Relaxed structures: I4/mmm TiAl3(112) on P63/mcm Ti5Si3(10-10)

4 cells of TiAl3(112) on 3 of Ti5Si3(10-10), with [11-1] along [0001]; the film is strained by +3.4% and +1.0% in the plane and −0.4% along its normal. The learned potential PET-MAD placed the film on the substrate, for up to three pairs of terminations. DFT then relaxed up to 6 Å on each side of the interface, with the rest of the substrate held and the rest of the film rigid, and the same atoms of each slab alone.

The interface (72 Al, 36 Si and 84 Ti atoms), relaxed in r2SCAN+rVV10:
192
Lattice="5.1035 0 0 0 22.3199 0 0 0 38.4" pbc="T T F"
Si 1.265 2.916 6.888
Si 3.837 4.529 6.889
Si 1.265 10.355 6.888
Si 3.837 11.969 6.889
Si 1.265 17.795 6.888
Si 3.837 19.409 6.889
Ti 3.82 1.917 6.992
Ti 1.281 5.529 6.991
Ti 3.82 9.357 6.992
Ti 1.281 12.969 6.991
Ti 3.82 16.797 6.992
Ti 1.281 20.409 6.991
Ti 1.275 0.944 8.471
Ti 3.829 6.496 8.472
Ti 1.275 8.384 8.471
Ti 3.829 13.936 8.472
Ti 1.275 15.824 8.471
Ti 3.829 21.376 8.472
Ti 0 3.72 9.04
Ti 2.552 3.721 9.033
Ti 0 11.16 9.04
Ti 2.552 11.161 9.033
Ti 0 18.6 9.04
Ti 2.552 18.601 9.033
Si 3.826 1.449 9.422
Si 1.276 5.991 9.421
Si 3.826 8.889 9.422
Si 1.276 13.431 9.421
Si 3.826 16.328 9.422
Si 1.276 20.871 9.421
Si 1.278 2.254 10.797
Si 3.828 5.185 10.798
Si 1.278 9.694 10.797
Si 3.828 12.625 10.798
Si 1.278 17.134 10.797
Si 3.828 20.065 10.798
Ti 0 0 11.189
Ti 2.552 0 11.189
Ti 0 7.44 11.189
Ti 2.552 7.44 11.189
Ti 0 14.88 11.189
Ti 2.552 14.88 11.189
Ti 3.828 2.79 11.706
Ti 1.276 4.65 11.706
Ti 3.828 10.23 11.706
Ti 1.276 12.09 11.706
Ti 3.828 17.67 11.706
Ti 1.276 19.53 11.706
Si 3.82 0.808 13.319
Ti 1.276 1.894 13.336
Ti 3.837 5.556 13.327
Si 1.286 6.635 13.315
Si 3.845 8.234 13.312
Ti 1.29 9.304 13.3
Ti 3.817 13.007 13.325
Si 1.259 14.081 13.337
Si 3.813 15.672 13.34
Ti 1.265 16.75 13.346
Ti 3.817 20.449 13.33
Si 1.26 21.527 13.326
Ti 3.843 2.804 14.896
Ti 3.854 10.224 14.888
Ti 3.821 17.662 14.936
Ti 1.266 19.502 14.877
Ti 1.281 4.696 14.956
Ti 1.284 12.113 14.958
Ti 2.531 0.012 15.466
Ti 5.077 0.059 15.474
Ti 0.03 7.433 15.456
Ti 2.58 7.443 15.451
Ti 2.519 14.842 15.514
Ti 5.076 14.877 15.513
Si 3.83 5.138 15.843
Si 1.305 9.729 15.784
Si 3.841 12.56 15.832
Si 1.317 2.353 15.86
Si 1.286 17.16 15.873
Si 3.843 20.027 15.852
Si 1.184 20.825 17.122
Si 3.746 1.539 17.233
Si 3.867 8.922 17.201
Si 3.731 16.325 17.246
Si 1.337 5.998 17.304
Si 1.189 13.393 17.35
Ti 0.043 11.108 17.63
Ti 2.541 11.15 17.686
Ti 0.033 3.761 17.755
Ti 2.595 3.774 17.819
Ti 0.001 18.57 17.76
Ti 2.525 18.658 17.755
Ti 1.177 0.924 17.948
Ti 1.33 8.383 17.948
Ti 3.892 6.542 17.951
Ti 3.715 13.822 18.035
Ti 3.722 21.41 17.982
Ti 1.138 15.861 18.108
Al 1.304 20.781 19.71
Al 4.011 16.817 19.802
Al 3.974 8.423 19.888
Al 3.98 2.485 19.986
Ti 1.325 6.58 19.957
Ti 1.395 12.781 19.958
Al 1.398 10.005 20.051
Al 3.934 11.461 20.093
Al 3.937 19.496 20.146
Al 3.953 5.19 20.188
Al 1.432 3.866 20.27
Ti 1.369 18.045 20.252
Ti 1.394 1.174 20.403
Al 3.986 22.261 20.443
Al 4.2 14.101 20.492
Al 1.85 15.366 20.525
Al 2.463 8.325 22.341
Al 2.478 5.497 22.427
Al 5.015 6.915 22.369
Ti 4.993 9.743 22.359
Al 2.495 11.126 22.392
Al 2.516 19.527 22.442
Ti 0.002 20.864 22.435
Al 5.052 1.328 22.544
Al 2.543 2.704 22.468
Ti 5.054 4.103 22.497
Al 0.018 12.536 22.479
Ti 0.005 15.397 22.525
Al 2.56 16.819 22.543
Al 5.032 18.139 22.473
Al 2.547 13.9 22.57
Al 2.499 22.246 22.568
Ti 3.59 1.362 24.74
Al 1.038 2.757 24.74
Al 3.59 4.152 24.74
Al 1.038 5.547 24.74
Ti 3.59 6.942 24.74
Al 1.038 8.337 24.74
Al 3.59 9.732 24.74
Al 1.038 11.127 24.74
Ti 3.59 12.522 24.74
Al 1.038 13.917 24.74
Al 3.59 15.312 24.74
Al 1.038 16.707 24.74
Ti 3.59 18.102 24.74
Al 1.038 19.497 24.74
Al 3.59 20.892 24.74
Al 1.038 22.287 24.74
Al 2.136 1.362 27.014
Al 4.687 2.757 27.014
Ti 2.136 4.152 27.014
Al 4.687 5.547 27.014
Al 2.136 6.942 27.014
Al 4.687 8.337 27.014
Ti 2.136 9.732 27.014
Al 4.687 11.127 27.014
Al 2.136 12.522 27.014
Al 4.687 13.917 27.014
Ti 2.136 15.312 27.014
Al 4.687 16.707 27.014
Al 2.136 18.102 27.014
Al 4.687 19.497 27.014
Ti 2.136 20.892 27.014
Al 4.687 22.287 27.014
Al 0.678 4.151 29.244
Al 0.678 9.731 29.244
Al 0.678 15.311 29.244
Al 0.678 20.892 29.244
Ti 0.658 1.361 29.322
Al 3.218 2.761 29.283
Al 3.22 5.543 29.284
Ti 0.658 6.941 29.322
Al 3.218 8.341 29.283
Al 3.22 11.123 29.284
Ti 0.658 12.521 29.322
Al 3.218 13.921 29.283
Al 3.22 16.702 29.284
Ti 0.658 18.101 29.322
Al 3.218 19.501 29.283
Al 3.22 22.282 29.284
Al 1.702 2.809 31.534
Ti 4.328 4.154 31.496
Al 1.702 5.502 31.532
Al 1.702 8.389 31.534
Ti 4.328 9.734 31.496
Al 1.702 11.082 31.532
Al 1.702 13.969 31.534
Ti 4.328 15.314 31.496
Al 1.702 16.662 31.532
Al 1.702 19.549 31.534
Ti 4.328 20.894 31.496
Al 1.702 22.242 31.532
Al 4.102 1.366 31.587
Al 4.102 6.946 31.587
Al 4.102 12.526 31.587
Al 4.102 18.106 31.587

The strained slab of I4/mmm TiAl3(112) alone (72 Al and 24 Ti atoms), relaxed in r2SCAN+rVV10:
96
Lattice="5.1035 0 0 0 22.3199 0 0 0 25.6" pbc="T T F"
Al 1.593 4.132 7.043
Al 1.593 9.712 7.043
Al 1.593 15.292 7.043
Al 1.593 20.872 7.043
Al 3.977 0.009 7.123
Al 3.977 2.674 7.124
Al 3.977 5.589 7.123
Al 3.977 8.254 7.124
Al 3.977 11.169 7.123
Al 3.977 13.834 7.123
Al 3.977 16.749 7.123
Al 3.977 19.414 7.123
Ti 1.38 1.342 7.201
Ti 1.38 6.922 7.201
Ti 1.38 12.502 7.201
Ti 1.38 18.082 7.201
Ti 5.054 4.131 9.327
Ti 5.054 9.712 9.327
Ti 5.054 15.291 9.327
Ti 5.054 20.871 9.327
Al 5.023 1.341 9.426
Al 2.49 2.726 9.387
Al 2.49 5.537 9.387
Al 5.023 6.921 9.426
Al 2.49 8.306 9.387
Al 2.49 11.117 9.388
Al 5.023 12.502 9.426
Al 2.49 13.886 9.387
Al 2.49 16.697 9.388
Al 5.023 18.081 9.426
Al 2.49 19.466 9.387
Al 2.49 22.277 9.387
Ti 3.57 1.342 11.665
Al 1.018 2.737 11.665
Al 3.57 4.132 11.665
Al 1.018 5.527 11.665
Ti 3.57 6.922 11.665
Al 1.018 8.317 11.665
Al 3.57 9.712 11.665
Al 1.018 11.107 11.665
Ti 3.57 12.502 11.665
Al 1.018 13.896 11.665
Al 3.57 15.291 11.665
Al 1.018 16.686 11.665
Ti 3.57 18.081 11.665
Al 1.018 19.476 11.665
Al 3.57 20.872 11.665
Al 1.018 22.266 11.665
Al 2.116 1.342 13.939
Al 4.668 2.737 13.939
Ti 2.116 4.132 13.939
Al 4.668 5.527 13.939
Al 2.116 6.922 13.939
Al 4.668 8.317 13.939
Ti 2.116 9.712 13.939
Al 4.668 11.107 13.939
Al 2.116 12.502 13.939
Al 4.668 13.896 13.939
Ti 2.116 15.291 13.939
Al 4.668 16.686 13.939
Al 2.116 18.081 13.939
Al 4.668 19.476 13.939
Ti 2.116 20.872 13.939
Al 4.668 22.266 13.939
Ti 0.638 1.341 16.246
Al 3.198 2.741 16.208
Al 0.659 4.131 16.169
Al 3.2 5.522 16.208
Ti 0.638 6.921 16.246
Al 3.198 8.321 16.208
Al 0.659 9.711 16.169
Al 3.2 11.102 16.208
Ti 0.638 12.501 16.246
Al 3.198 13.901 16.208
Al 0.659 15.291 16.169
Al 3.2 16.682 16.208
Ti 0.638 18.081 16.246
Al 3.198 19.481 16.208
Al 0.659 20.871 16.169
Al 3.2 22.262 16.208
Ti 4.309 4.134 18.42
Ti 4.309 9.714 18.42
Ti 4.309 15.294 18.42
Ti 4.309 20.874 18.42
Al 4.082 1.346 18.512
Al 1.682 2.789 18.458
Al 1.683 5.482 18.456
Al 4.082 6.926 18.512
Al 1.682 8.369 18.458
Al 1.683 11.062 18.456
Al 4.082 12.506 18.512
Al 1.682 13.949 18.458
Al 1.683 16.642 18.456
Al 4.082 18.086 18.512
Al 1.682 19.529 18.458
Al 1.683 22.222 18.456

The interface (72 Al, 36 Si and 84 Ti atoms), relaxed in r2SCAN+rVV10:
192
Lattice="5.1035 0 0 0 22.3199 0 0 0 38.4" pbc="T T F"
Si 1.276 2.251 6.823
Si 3.826 5.204 6.822
Si 1.276 9.691 6.823
Si 3.826 12.644 6.822
Si 1.276 17.131 6.823
Si 3.826 20.084 6.822
Ti 0 0.006 7.191
Ti 2.55 0.009 7.194
Ti 0 7.446 7.191
Ti 2.55 7.449 7.194
Ti 0 14.886 7.191
Ti 2.55 14.889 7.194
Ti 3.833 2.777 7.681
Ti 1.278 4.681 7.665
Ti 3.833 10.217 7.681
Ti 1.278 12.121 7.665
Ti 3.833 17.657 7.681
Ti 1.278 19.561 7.665
Si 3.83 0.818 9.325
Si 1.274 6.625 9.323
Si 3.83 8.258 9.325
Si 1.274 14.065 9.323
Si 3.83 15.698 9.325
Si 1.274 21.505 9.323
Ti 1.277 1.898 9.36
Ti 3.825 5.544 9.361
Ti 1.277 9.338 9.36
Ti 3.825 12.984 9.361
Ti 1.277 16.778 9.36
Ti 3.825 20.424 9.361
Ti 3.826 2.793 10.94
Ti 1.274 4.647 10.938
Ti 3.826 10.233 10.94
Ti 1.274 12.087 10.938
Ti 3.826 17.673 10.94
Ti 1.274 19.527 10.938
Ti 0.001 0 11.468
Ti 2.552 0.001 11.467
Ti 0.001 7.44 11.468
Ti 2.552 7.441 11.467
Ti 0.001 14.88 11.468
Ti 2.552 14.881 11.467
Si 1.276 2.261 11.849
Si 3.828 5.179 11.849
Si 1.276 9.701 11.849
Si 3.828 12.619 11.849
Si 1.276 17.141 11.849
Si 3.828 20.059 11.849
Si 3.828 1.459 13.238
Si 1.276 5.981 13.238
Si 3.828 8.899 13.238
Si 1.276 13.421 13.238
Si 3.828 16.339 13.238
Si 1.276 20.861 13.238
Ti 0.035 3.708 13.615
Ti 2.587 3.736 13.648
Ti 5.103 11.168 13.618
Ti 2.52 18.581 13.605
Ti 5.077 18.597 13.636
Ti 2.557 11.169 13.659
Ti 3.832 13.953 14.141
Ti 3.802 21.375 14.144
Ti 1.288 0.923 14.165
Ti 3.845 6.518 14.164
Ti 1.278 8.383 14.154
Ti 1.262 15.818 14.156
Ti 1.372 5.604 15.739
Ti 3.81 9.301 15.733
Ti 1.313 13.07 15.749
Ti 3.784 16.698 15.748
Si 3.677 19.354 15.746
Ti 1.158 20.478 15.729
Ti 3.903 1.844 15.763
Si 1.317 2.92 15.769
Si 3.957 4.533 15.784
Si 1.214 10.375 15.773
Si 3.892 12.011 15.791
Si 1.243 17.795 15.798
Ti 3.822 21.373 17.206
Ti 1.374 8.401 17.351
Ti 1.548 1.002 17.458
Ti 3.868 13.949 17.516
Ti 4.064 6.38 17.592
Ti 1.284 15.94 17.603
Ti 2.718 3.583 17.85
Ti 2.527 11.18 17.841
Ti 0.164 3.809 17.945
Ti 4.938 18.755 17.877
Ti 5.056 11.148 17.985
Ti 2.372 18.597 18.016
Si 4.104 1.324 18.247
Si 1.609 5.938 18.21
Si 3.874 8.893 18.217
Si 1.385 13.467 18.237
Si 3.856 16.424 18.21
Si 1.33 20.938 18.159
Al 2.838 7.396 20.044
Al 3.219 12.8 20.081
Al 0.669 17.193 20.091
Ti 3.016 21.427 20.073
Al 0.477 0.346 20.16
Al 2.689 1.973 20.159
Al 0.222 5.95 20.25
Al 0.448 8.931 20.152
Al 0.268 14.529 20.202
Ti 2.825 4.716 20.284
Ti 2.951 10.116 20.32
Ti 2.804 15.545 20.269
Al 0.617 19.923 20.298
Al 0.679 11.67 20.42
Al 3.428 18.524 20.432
Al 0.36 3.201 20.474
Ti 1.475 7.404 22.425
Al 4.059 0.464 22.453
Ti 1.469 1.823 22.523
Al 3.997 6.023 22.536
Al 4.052 8.773 22.479
Al 4.077 11.568 22.54
Ti 1.564 13.018 22.486
Al 4.046 14.334 22.53
Al 1.491 15.761 22.545
Al 4.096 17.074 22.524
Ti 1.566 18.525 22.488
Al 1.59 21.349 22.489
Al 3.98 3.227 22.578
Al 1.46 4.63 22.57
Al 1.527 10.193 22.578
Al 4.107 20.002 22.553
Al 2.583 0.426 24.787
Al 0.031 1.821 24.787
Al 2.583 3.216 24.787
Ti 0.031 4.611 24.787
Al 2.583 6.006 24.787
Al 0.031 7.401 24.787
Al 2.583 8.796 24.787
Ti 0.031 10.191 24.787
Al 2.583 11.586 24.787
Al 0.031 12.981 24.787
Al 2.583 14.376 24.787
Ti 0.031 15.771 24.787
Al 2.583 17.166 24.787
Al 0.031 18.561 24.787
Al 2.583 19.956 24.787
Ti 0.031 21.351 24.787
Al 1.129 0.426 27.061
Ti 3.68 1.821 27.061
Al 1.129 3.216 27.061
Al 3.68 4.611 27.061
Al 1.129 6.006 27.061
Ti 3.68 7.401 27.061
Al 1.129 8.796 27.061
Al 3.68 10.191 27.061
Al 1.129 11.586 27.061
Ti 3.68 12.981 27.061
Al 1.129 14.376 27.061
Al 3.68 15.771 27.061
Al 1.129 17.166 27.061
Ti 3.68 18.561 27.061
Al 1.129 19.956 27.061
Al 3.68 21.351 27.061
Al 4.763 0.431 29.33
Al 2.223 1.821 29.291
Al 4.764 3.212 29.331
Al 4.763 6.011 29.33
Al 2.223 7.401 29.291
Al 4.764 8.792 29.331
Al 4.763 11.591 29.33
Al 2.223 12.981 29.291
Al 4.764 14.372 29.331
Al 4.763 17.171 29.33
Al 2.223 18.561 29.291
Al 4.764 19.952 29.331
Ti 2.202 4.611 29.368
Ti 2.202 10.191 29.368
Ti 2.202 15.771 29.368
Ti 2.202 21.351 29.368
Ti 0.769 1.824 31.543
Ti 0.769 7.404 31.543
Ti 0.769 12.984 31.543
Ti 0.769 18.564 31.543
Al 3.246 0.478 31.58
Al 3.247 3.172 31.578
Al 0.543 4.616 31.634
Al 3.246 6.058 31.58
Al 3.247 8.752 31.578
Al 0.543 10.196 31.634
Al 3.246 11.638 31.58
Al 3.247 14.332 31.578
Al 0.543 15.776 31.634
Al 3.246 17.218 31.58
Al 3.247 19.912 31.578
Al 0.543 21.356 31.634

The interface (72 Al, 36 Si and 84 Ti atoms), relaxed in r2SCAN+rVV10:
192
Lattice="5.1035 0 0 0 22.3199 0 0 0 38.4" pbc="T T F"
Ti 1.276 1.011 6.956
Ti 3.826 6.434 6.956
Ti 1.276 8.451 6.956
Ti 3.826 13.874 6.956
Ti 1.276 15.891 6.956
Ti 3.826 21.313 6.956
Ti 0.002 3.72 7.384
Ti 2.549 3.721 7.381
Ti 0.002 11.16 7.384
Ti 2.549 11.161 7.381
Ti 0.002 18.6 7.384
Ti 2.549 18.602 7.381
Si 3.829 1.453 7.6
Si 1.275 5.988 7.604
Si 3.829 8.893 7.6
Si 1.275 13.428 7.604
Si 3.829 16.333 7.6
Si 1.275 20.868 7.604
Si 1.278 2.285 9.146
Si 3.829 5.155 9.145
Si 1.278 9.725 9.146
Si 3.829 12.595 9.145
Si 1.278 17.165 9.146
Si 3.829 20.035 9.145
Ti 0 0.001 9.444
Ti 2.552 0 9.442
Ti 0 7.441 9.444
Ti 2.552 7.44 9.442
Ti 0 14.881 9.444
Ti 2.552 14.88 9.442
Ti 3.828 2.781 10.027
Ti 1.276 4.658 10.027
Ti 3.828 10.221 10.027
Ti 1.276 12.098 10.027
Ti 3.828 17.661 10.027
Ti 1.276 19.538 10.027
Si 3.828 0.802 11.614
Ti 1.276 1.86 11.614
Ti 3.828 5.58 11.614
Si 1.276 6.638 11.614
Si 3.828 8.242 11.614
Ti 1.276 9.3 11.614
Ti 3.828 13.02 11.614
Si 1.276 14.078 11.614
Si 3.828 15.682 11.614
Ti 1.276 16.74 11.614
Ti 3.828 20.46 11.614
Si 1.276 21.518 11.614
Ti 3.817 2.786 13.237
Ti 1.277 4.639 13.22
Ti 3.848 10.236 13.2
Ti 1.307 12.063 13.173
Ti 3.804 17.694 13.195
Ti 1.259 19.539 13.243
Ti 0.006 7.446 13.738
Ti 2.564 7.443 13.745
Ti 0.003 14.88 13.719
Ti 2.555 14.878 13.715
Ti 2.538 22.311 13.782
Ti 5.099 22.306 13.777
Si 1.298 9.695 14.15
Si 3.867 12.614 14.121
Si 1.25 17.145 14.132
Si 1.259 2.261 14.172
Si 3.835 5.177 14.153
Si 3.812 20.061 14.188
Si 1.292 13.4 15.413
Si 3.816 16.339 15.433
Si 3.828 1.439 15.53
Si 1.272 6.004 15.476
Si 3.863 8.916 15.479
Si 1.242 20.839 15.566
Ti 0.05 11.169 15.944
Ti 2.603 11.178 15.905
Ti 2.511 18.567 15.946
Ti 2.546 3.733 15.961
Ti 5.093 3.74 16.002
Ti 5.07 18.567 15.982
Ti 3.805 6.55 16.426
Ti 3.859 13.96 16.374
Ti 1.255 15.764 16.372
Ti 1.284 0.901 16.474
Ti 1.306 8.395 16.496
Ti 3.792 21.373 16.581
Ti 1.218 5.682 17.93
Ti 3.903 9.344 17.929
Ti 1.436 13.114 17.864
Ti 3.691 16.579 17.902
Ti 3.843 1.931 17.978
Si 1.291 2.822 18.107
Si 3.787 4.703 18.14
Si 1.401 10.434 18.114
Si 3.957 12.032 18.061
Si 1.175 17.636 18.082
Ti 1.232 20.331 18.058
Si 3.731 19.257 18.151
Al 4.906 22.08 19.713
Al 0.203 7.832 19.886
Al 2.614 14.819 19.907
Ti 2.324 0.923 19.988
Ti 2.73 6.468 20.028
Al 2.574 3.695 20.122
Ti 2.502 11.945 20.147
Al 0.091 16.158 20.145
Al 2.619 9.191 20.22
Al 5.088 10.616 20.192
Al 5.099 13.383 20.154
Ti 2.567 17.708 20.181
Al 0.053 18.877 20.182
Al 2.82 20.5 20.234
Al 5.066 2.368 20.32
Al 0.171 5.127 20.306
Ti 1.093 14.864 22.347
Ti 1.041 20.435 22.291
Al 1.043 0.882 22.364
Ti 1.078 3.677 22.422
Al 3.664 5.069 22.407
Al 1.189 6.498 22.428
Al 3.73 7.839 22.358
Ti 1.096 9.259 22.396
Al 3.623 10.655 22.431
Al 1.062 12.059 22.426
Al 3.613 13.472 22.355
Al 3.638 16.245 22.407
Al 1.092 17.631 22.434
Al 3.633 19.041 22.424
Al 3.622 21.882 22.353
Al 3.567 2.299 22.455
Ti 4.709 0.898 24.666
Al 2.157 2.293 24.666
Al 4.709 3.688 24.666
Al 2.157 5.083 24.666
Ti 4.709 6.478 24.666
Al 2.157 7.873 24.666
Al 4.709 9.268 24.666
Al 2.157 10.663 24.666
Ti 4.709 12.058 24.666
Al 2.157 13.453 24.666
Al 4.709 14.848 24.666
Al 2.157 16.243 24.666
Ti 4.709 17.638 24.666
Al 2.157 19.033 24.666
Al 4.709 20.428 24.666
Al 2.157 21.823 24.666
Al 3.255 0.898 26.94
Al 0.703 2.293 26.94
Ti 3.255 3.688 26.94
Al 0.703 5.083 26.94
Al 3.255 6.478 26.94
Al 0.703 7.873 26.94
Ti 3.255 9.268 26.94
Al 0.703 10.663 26.94
Al 3.255 12.058 26.94
Al 0.703 13.453 26.94
Ti 3.255 14.848 26.94
Al 0.703 16.243 26.94
Al 3.255 17.638 26.94
Al 0.703 19.033 26.94
Ti 3.255 20.428 26.94
Al 0.703 21.823 26.94
Ti 1.777 0.897 29.247
Al 4.337 2.297 29.209
Al 1.797 3.688 29.17
Al 4.339 5.079 29.21
Ti 1.777 6.477 29.247
Al 4.337 7.877 29.209
Al 1.797 9.268 29.17
Al 4.339 10.659 29.21
Ti 1.777 12.057 29.247
Al 4.337 13.457 29.209
Al 1.797 14.848 29.17
Al 4.339 16.238 29.21
Ti 1.777 17.637 29.247
Al 4.337 19.037 29.209
Al 1.797 20.428 29.17
Al 4.339 21.819 29.21
Ti 0.344 3.69 31.422
Ti 0.344 9.27 31.422
Ti 0.344 14.85 31.422
Ti 0.344 20.43 31.422
Al 0.117 0.903 31.513
Al 2.821 2.345 31.459
Al 2.822 5.038 31.457
Al 0.117 6.482 31.513
Al 2.821 7.925 31.459
Al 2.822 10.618 31.457
Al 0.117 12.062 31.513
Al 2.821 13.505 31.459
Al 2.822 16.198 31.457
Al 0.117 17.642 31.513
Al 2.821 19.085 31.459
Al 2.822 21.778 31.457
